Relaxed surfaces of Ba2PO4I (Pbca)

Miller indices refer to the conventional cell with roughly a = 17.3 Å, b = 9.2 Å, c = 8.8 Å. A slab's termination, or an adsorbate's site, needn't be the most stable one. Unless it was free, the lattice is the bulk crystal's, which may come from another functional.

A (100) slab (16 Ba, 8 I, 32 O and 8 P atoms), relaxed in r2SCAN+rVV10:
64
Lattice="8.8238 0 0 0 9.2319 0 0 0 33.3475" pbc="T T F"
I 8.48 0.497 8.135
I 4.068 4.119 8.135
Ba 5.766 1.663 10.071
Ba 1.354 2.953 10.071
Ba 4.566 6.335 10.916
Ba 0.155 7.513 10.916
O 1.852 5.382 11.095
O 6.264 8.466 11.095
O 3.386 1.486 11.232
O 7.798 3.13 11.232
O 1.014 0.776 11.523
O 5.426 3.84 11.523
O 7.205 5.596 11.689
O 2.793 8.252 11.689
P 2.469 0.494 11.973
P 6.881 4.122 11.973
P 1.921 5.109 12.622
P 6.333 8.739 12.622
O 6.005 0.984 12.878
O 1.593 3.632 12.878
O 3.376 5.371 13.103
O 7.788 8.477 13.103
O 1.013 6.114 13.357
O 5.424 7.734 13.357
O 2.544 0.748 13.504
O 6.956 3.868 13.504
Ba 8.642 1.773 13.705
Ba 4.23 2.843 13.705
Ba 7.497 6.252 14.498
Ba 3.085 7.596 14.498
I 4.852 0.688 16.657
I 0.44 3.928 16.657
I 4.852 5.304 16.69
I 0.44 8.544 16.69
Ba 7.497 1.636 18.849
Ba 3.085 2.98 18.849
Ba 8.642 6.389 19.643
Ba 4.23 7.459 19.643
O 2.544 5.364 19.844
O 6.956 8.484 19.844
O 1.013 1.498 19.99
O 5.424 3.118 19.99
O 3.376 0.755 20.245
O 7.788 3.861 20.245
O 6.005 5.6 20.47
O 1.593 8.248 20.47
P 1.921 0.493 20.726
P 6.333 4.123 20.726
P 2.469 5.11 21.374
P 6.881 8.738 21.374
O 7.205 0.98 21.659
O 2.793 3.636 21.659
O 1.014 5.392 21.824
O 5.426 8.456 21.824
O 3.386 6.102 22.115
O 7.798 7.746 22.115
O 1.852 0.766 22.253
O 6.264 3.85 22.253
Ba 4.566 1.719 22.432
Ba 0.155 2.897 22.432
Ba 5.766 6.279 23.277
Ba 1.354 7.569 23.277
I 8.48 5.113 25.212
I 4.068 8.735 25.212

A (100) slab (32 Ba, 16 I, 64 O and 16 P atoms), relaxed in r2SCAN+rVV10 with the first 68 atoms held:
128
Lattice="8.8238 0 0 0 9.2319 0 0 0 50.8443" pbc="T T F"
I 4.867 0.712 16.648
I 0.455 3.903 16.648
I 4.867 5.328 16.699
I 0.455 8.519 16.699
Ba 7.521 1.603 18.861
Ba 3.109 3.013 18.861
Ba 8.633 6.392 19.645
Ba 4.221 7.456 19.645
O 2.466 5.388 19.844
O 6.877 8.46 19.844
O 1.046 1.527 20.022
O 5.458 3.089 20.022
O 3.412 0.761 20.211
O 7.823 3.855 20.211
O 6.011 5.572 20.469
O 1.599 8.276 20.469
P 1.97 0.511 20.72
P 6.382 4.105 20.72
P 2.442 5.127 21.376
P 6.854 8.721 21.376
O 7.225 0.956 21.627
O 2.813 3.66 21.627
O 1 5.377 21.885
O 5.412 8.471 21.885
O 3.366 6.143 22.073
O 7.778 7.705 22.073
O 1.946 0.772 22.252
O 6.358 3.844 22.252
Ba 4.603 1.776 22.451
Ba 0.191 2.84 22.451
Ba 5.715 6.219 23.235
Ba 1.303 7.629 23.235
I 8.369 0.712 25.397
I 3.957 3.903 25.397
I 8.369 5.328 25.448
I 3.957 8.519 25.448
Ba 5.715 1.603 27.609
Ba 1.303 3.013 27.609
Ba 4.603 6.392 28.393
Ba 0.191 7.456 28.393
O 1.946 5.388 28.593
O 6.358 8.46 28.593
O 3.366 1.527 28.771
O 7.778 3.089 28.771
O 1 0.761 28.96
O 5.412 3.855 28.96
O 7.225 5.572 29.217
O 2.813 8.276 29.217
P 2.442 0.511 29.468
P 6.854 4.105 29.468
P 1.97 5.127 30.124
P 6.382 8.721 30.124
O 6.011 0.956 30.376
O 1.599 3.66 30.376
O 3.412 5.377 30.633
O 7.823 8.471 30.633
O 1.046 6.143 30.822
O 5.458 7.705 30.822
O 2.466 0.772 31
O 6.877 3.844 31
Ba 8.633 1.776 31.199
Ba 4.221 2.84 31.199
Ba 7.521 6.219 31.984
Ba 3.109 7.629 31.984
I 4.867 0.712 34.145
I 0.455 3.903 34.145
I 4.867 5.328 34.196
I 0.455 8.519 34.196
I 8.484 0.499 8.134
I 4.072 4.117 8.134
Ba 5.77 1.662 10.071
Ba 1.358 2.954 10.071
Ba 4.571 6.334 10.916
Ba 0.159 7.513 10.916
O 1.858 5.384 11.095
O 6.27 8.464 11.095
O 3.39 1.488 11.233
O 7.802 3.128 11.233
O 1.017 0.776 11.522
O 5.429 3.84 11.522
O 7.21 5.595 11.688
O 2.798 8.253 11.688
P 2.472 0.495 11.973
P 6.884 4.121 11.973
P 1.927 5.11 12.622
P 6.339 8.738 12.622
O 6.009 0.982 12.876
O 1.597 3.634 12.876
O 3.382 5.371 13.104
O 7.793 8.476 13.104
O 1.018 6.116 13.356
O 5.43 7.731 13.356
O 2.546 0.748 13.504
O 6.958 3.868 13.504
Ba 8.644 1.773 13.705
Ba 4.233 2.842 13.705
Ba 7.505 6.249 14.498
Ba 3.093 7.599 14.498
Ba 7.505 1.633 36.347
Ba 3.093 2.983 36.347
Ba 8.644 6.389 37.14
Ba 4.233 7.458 37.14
O 2.546 5.364 37.341
O 6.958 8.484 37.341
O 1.018 1.501 37.488
O 5.43 3.115 37.488
O 3.382 0.756 37.74
O 7.793 3.86 37.74
O 6.009 5.598 37.968
O 1.597 8.249 37.968
P 1.927 0.494 38.222
P 6.339 4.122 38.222
P 2.472 5.111 38.871
P 6.884 8.737 38.871
O 7.21 0.979 39.156
O 2.798 3.637 39.156
O 1.017 5.392 39.322
O 5.429 8.456 39.322
O 3.39 6.103 39.611
O 7.802 7.744 39.611
O 1.858 0.768 39.75
O 6.27 3.848 39.75
Ba 4.571 1.718 39.929
Ba 0.159 2.898 39.929
Ba 5.77 6.278 40.774
Ba 1.358 7.57 40.774
I 8.484 5.115 42.71
I 4.072 8.733 42.71
